Relaxed structures: Fm-3m Pt(100) on P63/mmc Ru2B3(10-11)

15 cells of Pt(100) on 3 of Ru2B3(10-11), with [01-2] along [1-210]; the film is strained by −0.9% and −1.5% in the plane and +1.9% along its normal. The learned potential PET-MAD placed the film on the substrate, for up to three pairs of terminations. DFT then relaxed up to 6 Å on each side of the interface, with the rest of the substrate held and the rest of the film rigid, and the same atoms of each slab alone.

The interface (B90Pt90Ru60), relaxed in r2SCAN+rVV10:
240
Lattice="-8.7211 0 0 -4.3605 -13.0063 0 0 0 38.4" pbc="T T F"
B -8.719 -5.185 7.684
B -5.811 -5.185 7.684
B -2.905 -5.185 7.684
B -7.264 -1.74 7.739
B -4.357 -1.74 7.739
B -1.45 -1.74 7.739
B -8.721 -8.128 8.114
B -5.814 -8.128 8.114
B -2.906 -8.128 8.114
Ru -7.267 -3.8 8.065
Ru -4.36 -3.8 8.065
Ru -1.453 -3.8 8.065
Ru -11.628 -10.235 8.537
Ru -8.721 -10.235 8.537
Ru -5.814 -10.235 8.537
Ru -10.172 -6.605 8.527
Ru -7.266 -6.605 8.527
Ru -4.359 -6.605 8.527
B -10.173 -8.736 8.864
B -7.266 -8.736 8.864
B -4.359 -8.736 8.864
Ru -7.264 -0.127 8.943
Ru -4.357 -0.127 8.943
Ru -1.45 -0.127 8.943
B -10.172 -11.574 9.322
B -7.265 -11.574 9.322
B -4.358 -11.574 9.322
B -7.265 -2.191 9.455
B -4.358 -2.191 9.455
B -1.451 -2.191 9.455
B -10.172 -4.906 9.886
B -7.265 -4.906 9.886
B -4.358 -4.906 9.886
B -8.718 -1.232 10.061
B -5.811 -1.232 10.061
B -2.904 -1.232 10.061
B -10.175 -7.654 10.432
B -7.268 -7.654 10.432
B -4.361 -7.654 10.432
Ru -8.72 -3.384 10.51
Ru -5.813 -3.384 10.51
Ru -2.906 -3.384 10.51
Ru -10.176 -9.795 10.87
Ru -7.269 -9.795 10.87
Ru -4.362 -9.795 10.87
Ru -8.72 -6.129 11.013
Ru -5.813 -6.129 11.013
Ru -2.906 -6.129 11.013
Ru -10.175 -12.542 11.416
Ru -7.268 -12.542 11.416
Ru -4.361 -12.542 11.416
B -8.722 -8.263 11.413
B -5.814 -8.263 11.413
B -2.907 -8.263 11.413
B -8.721 -1.666 11.846
B -5.814 -1.666 11.846
B -2.907 -1.666 11.846
B -11.629 -11.013 11.95
B -8.722 -11.013 11.95
B -5.815 -11.013 11.95
B -8.72 -4.438 12.383
B -5.812 -4.438 12.383
B -2.905 -4.438 12.383
B -7.268 -0.74 12.505
B -4.361 -0.74 12.505
B -1.454 -0.74 12.505
B -8.721 -7.174 12.915
B -5.814 -7.174 12.915
B -2.907 -7.174 12.915
Ru -7.268 -2.889 12.925
Ru -4.361 -2.889 12.925
Ru -1.453 -2.889 12.925
Ru -11.628 -9.311 13.336
Ru -8.721 -9.311 13.336
Ru -5.814 -9.311 13.336
Ru -10.175 -5.644 13.468
Ru -7.268 -5.644 13.468
Ru -4.361 -5.644 13.468
Ru -11.628 -12.066 13.88
Ru -8.721 -12.066 13.88
Ru -5.814 -12.066 13.88
B -10.175 -7.782 13.89
B -7.268 -7.782 13.89
B -4.36 -7.782 13.89
B -7.268 -1.2 14.302
B -4.357 -1.2 14.302
B -1.455 -1.199 14.3
B -10.173 -10.536 14.433
B -7.266 -10.533 14.428
B -4.357 -10.531 14.424
B -7.275 -3.936 14.843
B -4.362 -3.935 14.841
B -1.462 -3.94 14.845
B -8.72 -0.276 14.971
B -5.813 -0.279 14.971
B -2.902 -0.277 14.977
B -10.178 -6.69 15.379
B -7.275 -6.688 15.377
B -4.367 -6.688 15.377
Ru -8.733 -2.404 15.387
Ru -5.81 -2.409 15.387
Ru -2.904 -2.407 15.396
Ru -10.164 -8.829 15.783
Ru -7.268 -8.826 15.774
Ru -4.354 -8.823 15.776
Ru -8.732 -5.16 15.914
Ru -5.819 -5.157 15.913
Ru -2.925 -5.16 15.915
Ru -10.162 -11.614 16.338
Ru -7.245 -11.605 16.33
Ru -4.341 -11.602 16.321
B -5.823 -7.271 16.348
B -2.905 -7.284 16.344
B -8.722 -7.28 16.357
B -5.808 -10.013 16.841
B -8.725 -0.724 16.779
B -5.808 -0.744 16.781
B -2.876 -0.734 16.79
B -8.707 -10.056 16.888
B -11.621 -10.039 16.868
B -8.777 -3.477 17.326
B -5.801 -3.487 17.338
B -8.694 -12.849 17.442
B -2.896 -3.478 17.358
B -11.618 -12.851 17.495
B -5.778 -12.81 17.526
B -2.925 -6.2 17.847
Ru -7.276 -1.949 17.826
B -8.738 -6.208 17.863
B -5.874 -6.196 17.869
Ru -4.364 -1.947 17.875
Ru -1.442 -1.909 17.877
Ru -8.711 -8.35 18.219
Ru -5.844 -8.321 18.205
Ru -2.886 -8.338 18.219
Ru -10.192 -4.705 18.332
Ru -7.292 -4.659 18.334
Ru -4.387 -4.703 18.406
Ru -5.724 -11.046 18.644
Ru -11.587 -11.107 18.676
Ru -8.662 -11.14 18.677
B -10.179 -6.811 18.815
B -4.39 -6.835 18.781
B -7.325 -6.773 18.912
B -10.151 -9.659 19.248
B -4.304 -0.249 19.176
B -4.349 -9.563 19.264
B -7.316 -0.36 19.311
B -1.325 -0.198 19.347
B -7.268 -9.609 19.561
Pt -6.136 -2.722 20.161
Pt -8.802 -1.873 20.271
Pt -2.896 -1.146 20.347
Pt -10.107 -12.865 20.557
Pt -4.221 -12.227 20.673
Pt -8.064 -7.686 20.736
Pt -4.608 -6.202 20.713
Pt -3.629 -3.648 20.661
Pt -5.638 -8.827 20.836
Pt -10.688 -6.895 20.792
Pt -7.165 -5.173 20.801
Pt -9.755 -4.324 20.792
Pt -6.832 -11.475 20.897
Pt -11.698 -9.476 20.85
Pt -9.123 -10.167 21.03
Pt -4.753 -1.715 22.477
Pt -7.359 -0.834 22.61
Pt -5.544 -4.264 22.713
Pt -8.134 -3.365 22.674
Pt -2.09 -2.588 22.679
Pt -10.897 -11.271 22.822
Pt -4.762 -10.462 22.832
Pt -3.854 -7.8 22.823
Pt -6.414 -6.912 22.825
Pt -9.01 -6.019 22.828
Pt -2.938 -5.193 22.798
Pt -1.321 -0.051 22.767
Pt -8.338 -12.197 22.879
Pt -7.342 -9.527 22.949
Pt -9.976 -8.595 22.944
Pt -3.885 -3.429 24.727
Pt -6.473 -2.55 24.707
Pt -9.084 -1.725 24.723
Pt -3.017 -0.907 24.738
Pt -12.59 -12.165 24.777
Pt -6.48 -11.303 24.824
Pt -9.122 -10.404 24.838
Pt -11.742 -9.527 24.822
Pt -5.6 -8.65 24.824
Pt -8.206 -7.737 24.829
Pt -10.845 -6.872 24.811
Pt -4.728 -6.021 24.784
Pt -7.318 -5.12 24.768
Pt -9.947 -4.276 24.777
Pt -5.643 -0.034 24.771
Pt -5.612 -12.983 26.77
Pt -8.228 -12.116 26.77
Pt -10.845 -11.249 26.77
Pt -4.74 -10.382 26.77
Pt -7.356 -9.514 26.77
Pt -9.973 -8.647 26.77
Pt -3.868 -7.78 26.77
Pt -6.484 -6.913 26.77
Pt -9.1 -6.046 26.77
Pt -2.996 -5.179 26.77
Pt -5.612 -4.312 26.77
Pt -8.228 -3.445 26.77
Pt -2.123 -2.578 26.77
Pt -4.74 -1.711 26.77
Pt -7.356 -0.844 26.77
Pt -9.973 -12.983 28.767
Pt -12.589 -12.116 28.767
Pt -6.484 -11.249 28.767
Pt -9.101 -10.382 28.767
Pt -11.717 -9.514 28.767
Pt -5.612 -8.647 28.767
Pt -8.228 -7.78 28.767
Pt -10.845 -6.913 28.767
Pt -4.74 -6.046 28.767
Pt -7.356 -5.179 28.767
Pt -9.973 -4.312 28.767
Pt -3.868 -3.445 28.767
Pt -6.484 -2.578 28.767
Pt -9.101 -1.711 28.767
Pt -2.996 -0.844 28.767
Pt -5.612 -12.982 30.714
Pt -8.228 -12.114 30.714
Pt -10.844 -11.247 30.714
Pt -4.739 -10.38 30.714
Pt -7.356 -9.513 30.714
Pt -9.972 -8.646 30.714
Pt -3.867 -7.779 30.714
Pt -6.484 -6.912 30.714
Pt -9.1 -6.045 30.714
Pt -2.995 -5.178 30.714
Pt -5.612 -4.311 30.714
Pt -8.228 -3.444 30.714
Pt -2.123 -2.576 30.714
Pt -4.739 -1.709 30.714
Pt -7.356 -0.842 30.714

The strained slab of Fm-3m Pt(100) alone (Pt90), relaxed in r2SCAN+rVV10:
90
Lattice="-8.7211 0 0 -4.3605 -13.0063 0 0 0 23.04" pbc="T T F"
Pt -9.981 -12.991 6.606
Pt -12.597 -12.124 6.606
Pt -6.492 -11.256 6.606
Pt -9.108 -10.389 6.606
Pt -11.725 -9.523 6.606
Pt -5.62 -8.655 6.606
Pt -8.236 -7.788 6.606
Pt -10.853 -6.921 6.606
Pt -4.748 -6.054 6.606
Pt -7.364 -5.187 6.606
Pt -9.98 -4.32 6.606
Pt -3.876 -3.453 6.606
Pt -6.492 -2.586 6.606
Pt -9.108 -1.719 6.606
Pt -3.004 -0.851 6.606
Pt -5.62 -12.991 8.547
Pt -8.237 -12.124 8.547
Pt -10.853 -11.257 8.547
Pt -4.748 -10.39 8.547
Pt -7.365 -9.523 8.547
Pt -9.981 -8.656 8.547
Pt -3.876 -7.789 8.547
Pt -6.492 -6.922 8.547
Pt -9.109 -6.055 8.547
Pt -3.004 -5.188 8.547
Pt -5.62 -4.321 8.547
Pt -8.237 -3.454 8.547
Pt -2.132 -2.587 8.547
Pt -4.748 -1.719 8.547
Pt -7.364 -0.852 8.547
Pt -9.981 -12.992 10.526
Pt -12.598 -12.125 10.526
Pt -6.493 -11.258 10.526
Pt -9.109 -10.391 10.526
Pt -11.726 -9.524 10.526
Pt -5.621 -8.657 10.526
Pt -8.237 -7.79 10.526
Pt -10.853 -6.923 10.525
Pt -4.749 -6.056 10.525
Pt -7.365 -5.189 10.526
Pt -9.981 -4.322 10.525
Pt -3.877 -3.455 10.525
Pt -6.493 -2.587 10.526
Pt -9.109 -1.72 10.525
Pt -3.004 -0.853 10.525
Pt -5.621 -12.993 12.514
Pt -8.237 -12.126 12.514
Pt -10.854 -11.259 12.514
Pt -4.749 -10.392 12.514
Pt -7.365 -9.525 12.514
Pt -9.982 -8.658 12.514
Pt -3.877 -7.791 12.514
Pt -6.493 -6.924 12.514
Pt -9.109 -6.057 12.514
Pt -3.005 -5.189 12.514
Pt -5.621 -4.322 12.514
Pt -8.237 -3.455 12.514
Pt -2.132 -2.588 12.514
Pt -4.749 -1.721 12.514
Pt -7.365 -0.854 12.514
Pt -9.982 -12.993 14.511
Pt -12.598 -12.126 14.511
Pt -6.493 -11.259 14.511
Pt -9.11 -10.392 14.511
Pt -11.726 -9.525 14.511
Pt -5.621 -8.658 14.511
Pt -8.237 -7.791 14.511
Pt -10.854 -6.924 14.511
Pt -4.749 -6.057 14.511
Pt -7.365 -5.189 14.511
Pt -9.982 -4.322 14.511
Pt -3.877 -3.455 14.511
Pt -6.493 -2.588 14.511
Pt -9.11 -1.721 14.511
Pt -3.005 -0.854 14.511
Pt -5.62 -12.992 16.458
Pt -8.237 -12.125 16.458
Pt -10.853 -11.258 16.458
Pt -4.748 -10.391 16.458
Pt -7.365 -9.524 16.458
Pt -9.981 -8.656 16.458
Pt -3.876 -7.789 16.458
Pt -6.493 -6.922 16.458
Pt -9.109 -6.055 16.458
Pt -3.004 -5.188 16.458
Pt -5.621 -4.321 16.458
Pt -8.237 -3.454 16.458
Pt -2.132 -2.587 16.458
Pt -4.748 -1.72 16.458
Pt -7.365 -0.853 16.458

The interface (B90Pt90Ru60), relaxed in r2SCAN+rVV10:
240
Lattice="-8.7211 0 0 -4.3605 -13.0063 0 0 0 38.4" pbc="T T F"
Ru -10.174 -10.672 7.401
Ru -7.267 -10.672 7.401
Ru -4.36 -10.672 7.401
B -11.62 -9.245 7.892
B -8.713 -9.245 7.892
B -5.806 -9.245 7.892
Ru -8.721 -0.514 8.019
Ru -5.814 -0.514 8.019
Ru -2.907 -0.514 8.019
B -11.626 -11.94 8.274
B -8.719 -11.94 8.274
B -5.811 -11.94 8.274
B -8.72 -2.596 8.36
B -5.813 -2.596 8.36
B -2.906 -2.596 8.36
B -7.266 -1.764 8.877
B -4.359 -1.764 8.877
B -1.452 -1.764 8.877
B -8.718 -5.413 8.976
B -5.811 -5.413 8.976
B -2.904 -5.413 8.976
B -8.722 -8.138 9.141
B -5.815 -8.138 9.141
B -2.908 -8.138 9.141
Ru -7.266 -3.868 9.336
Ru -4.359 -3.868 9.336
Ru -1.452 -3.868 9.336
Ru -11.629 -10.298 9.805
Ru -8.722 -10.298 9.805
Ru -5.814 -10.298 9.805
Ru -10.173 -6.603 9.888
Ru -7.266 -6.603 9.888
Ru -4.359 -6.603 9.888
B -10.176 -8.715 10.242
B -7.269 -8.715 10.242
B -4.362 -8.715 10.242
Ru -7.269 -0.036 10.324
Ru -4.362 -0.036 10.324
Ru -1.455 -0.036 10.324
B -7.267 -2.18 10.717
B -4.36 -2.18 10.717
B -1.453 -2.18 10.717
B -10.176 -11.5 10.863
B -7.269 -11.5 10.863
B -4.362 -11.5 10.863
B -10.173 -4.915 11.283
B -7.266 -4.915 11.283
B -4.359 -4.915 11.283
B -8.721 -1.253 11.393
B -5.814 -1.253 11.393
B -2.907 -1.253 11.393
B -10.175 -7.668 11.777
B -7.268 -7.668 11.777
B -4.361 -7.668 11.777
Ru -8.721 -3.383 11.831
Ru -5.814 -3.383 11.831
Ru -2.907 -3.383 11.831
Ru -10.175 -9.793 12.219
Ru -7.268 -9.793 12.219
Ru -4.361 -9.793 12.219
Ru -8.72 -6.132 12.371
Ru -5.813 -6.132 12.371
Ru -2.906 -6.132 12.371
Ru -10.175 -12.553 12.763
Ru -7.268 -12.553 12.763
Ru -4.361 -12.553 12.763
B -8.721 -8.269 12.773
B -5.814 -8.269 12.773
B -2.907 -8.269 12.773
B -8.721 -1.685 13.185
B -5.814 -1.685 13.185
B -2.907 -1.685 13.185
B -11.628 -11.014 13.315
B -8.721 -11.014 13.315
B -5.814 -11.014 13.315
B -8.721 -4.429 13.727
B -5.814 -4.429 13.727
B -2.907 -4.429 13.727
B -7.268 -0.752 13.857
B -4.361 -0.752 13.857
B -1.454 -0.752 13.857
B -8.727 -7.2 14.278
B -5.822 -7.197 14.268
B -2.901 -7.199 14.269
Ru -7.266 -2.891 14.272
Ru -4.355 -2.887 14.269
Ru -1.446 -2.889 14.269
Ru -11.629 -9.323 14.691
Ru -8.729 -9.32 14.697
Ru -5.817 -9.323 14.689
Ru -10.176 -5.668 14.812
Ru -7.269 -5.671 14.812
Ru -4.359 -5.663 14.796
Ru -11.629 -12.047 15.231
Ru -8.724 -12.045 15.23
Ru -5.815 -12.048 15.227
B -4.363 -7.81 15.237
B -10.181 -7.81 15.289
B -7.272 -7.821 15.278
B -7.261 -1.159 15.638
B -4.348 -1.16 15.637
B -1.436 -1.161 15.637
B -7.275 -10.507 15.833
B -4.367 -10.538 15.829
B -10.183 -10.511 15.861
B -7.273 -3.944 16.161
B -4.351 -3.938 16.153
B -1.428 -3.935 16.157
B -8.712 -0.227 16.343
B -5.812 -0.221 16.333
B -2.896 -0.232 16.321
B -7.279 -6.746 16.749
B -4.352 -6.73 16.689
Ru -8.706 -2.377 16.69
Ru -5.8 -2.387 16.667
Ru -2.881 -2.382 16.677
B -10.177 -6.746 16.776
Ru -7.276 -8.845 17.241
Ru -4.377 -8.842 17.164
Ru -8.728 -5.18 17.198
Ru -5.804 -5.208 17.2
Ru -2.911 -5.173 17.195
Ru -10.21 -8.839 17.253
Ru -7.271 -11.553 17.72
B -5.796 -7.345 17.717
B -2.955 -7.304 17.744
Ru -10.197 -11.547 17.773
Ru -4.355 -11.534 17.768
B -8.726 -7.312 17.752
B -8.686 -0.652 18.13
B -5.801 -0.675 18.1
B -2.847 -0.662 18.102
B -5.844 -10.074 18.524
B -8.812 -9.941 18.527
B -5.902 -3.449 18.519
B -8.681 -3.479 18.56
B -2.867 -3.414 18.568
B -11.597 -12.797 18.843
B -8.702 -12.743 18.759
B -11.818 -9.956 18.817
B -5.783 -12.761 18.857
Ru -7.239 -1.949 19.052
Ru -4.3 -1.851 19.068
Ru -1.396 -1.939 19.108
B -8.559 -6.459 19.206
B -5.57 -6.322 19.185
B -3.001 -6.082 19.193
Ru -7.274 -4.753 19.504
Ru -10.161 -4.69 19.528
Ru -4.431 -4.526 19.524
Pt -3.888 -7.919 19.637
Pt -7.386 -9.903 20.035
Pt -10.196 -9.338 20.057
Pt -4.704 -10.444 20.301
Pt -6.815 -7.268 20.538
Pt -11.154 -11.808 20.591
Pt -8.565 -12.55 20.797
Pt -1.561 -0.004 20.922
Pt -9.471 -6.838 21.023
Pt -2.715 -2.971 21.21
Pt -5.376 -2.19 21.331
Pt -3.259 -5.875 21.352
Pt -8.702 -3.734 21.426
Pt -7.888 -1.157 21.35
Pt -5.949 -4.832 21.624
Pt -5.92 -9.118 22.378
Pt -9.49 -10.665 22.585
Pt -3.376 -9.916 22.805
Pt -6.944 -11.497 22.872
Pt -8.42 -8.335 22.898
Pt -4.352 -12.327 23.034
Pt -3.455 -1.107 23.045
Pt -11.1 -7.542 23.091
Pt -5.063 -6.73 23.145
Pt -6.053 -0.191 23.054
Pt -7.824 -5.739 23.169
Pt -1.663 -4.78 23.209
Pt -0.919 -2 23.197
Pt -4.229 -3.819 23.287
Pt -6.955 -2.957 23.32
Pt -8.693 -12.414 24.998
Pt -11.309 -11.604 25.021
Pt -5.208 -10.718 24.972
Pt -7.758 -9.938 24.959
Pt -10.316 -9.168 24.982
Pt -4.217 -8.292 25.041
Pt -6.856 -7.437 25.041
Pt -9.491 -6.562 25.105
Pt -3.395 -5.651 25.1
Pt -6.04 -4.778 25.106
Pt -8.683 -3.874 25.136
Pt -2.548 -2.927 25.138
Pt -5.163 -2.024 25.112
Pt -7.823 -1.177 25.099
Pt -1.734 -0.267 25.062
Pt -4.299 -12.529 27.058
Pt -6.915 -11.662 27.058
Pt -9.532 -10.794 27.058
Pt -3.427 -9.927 27.058
Pt -6.043 -9.06 27.058
Pt -8.659 -8.193 27.058
Pt -2.555 -7.326 27.058
Pt -5.171 -6.459 27.058
Pt -7.787 -5.592 27.058
Pt -1.683 -4.725 27.058
Pt -4.299 -3.858 27.058
Pt -6.915 -2.991 27.058
Pt -0.81 -2.124 27.058
Pt -3.427 -1.256 27.058
Pt -6.043 -0.39 27.058
Pt -8.659 -12.529 29.055
Pt -11.276 -11.662 29.055
Pt -5.171 -10.794 29.055
Pt -7.787 -9.927 29.055
Pt -10.404 -9.06 29.055
Pt -4.299 -8.193 29.055
Pt -6.915 -7.326 29.055
Pt -9.532 -6.459 29.055
Pt -3.427 -5.592 29.055
Pt -6.043 -4.725 29.055
Pt -8.659 -3.858 29.055
Pt -2.555 -2.991 29.055
Pt -5.171 -2.124 29.055
Pt -7.787 -1.256 29.055
Pt -1.683 -0.39 29.055
Pt -4.298 -12.527 31.002
Pt -6.915 -11.66 31.002
Pt -9.531 -10.793 31.002
Pt -3.426 -9.926 31.002
Pt -6.043 -9.059 31.002
Pt -8.659 -8.192 31.002
Pt -2.554 -7.325 31.002
Pt -5.17 -6.458 31.002
Pt -7.787 -5.591 31.002
Pt -1.682 -4.724 31.002
Pt -4.298 -3.856 31.002
Pt -6.915 -2.989 31.002
Pt -0.81 -2.122 31.002
Pt -3.426 -1.255 31.002
Pt -6.043 -0.388 31.002
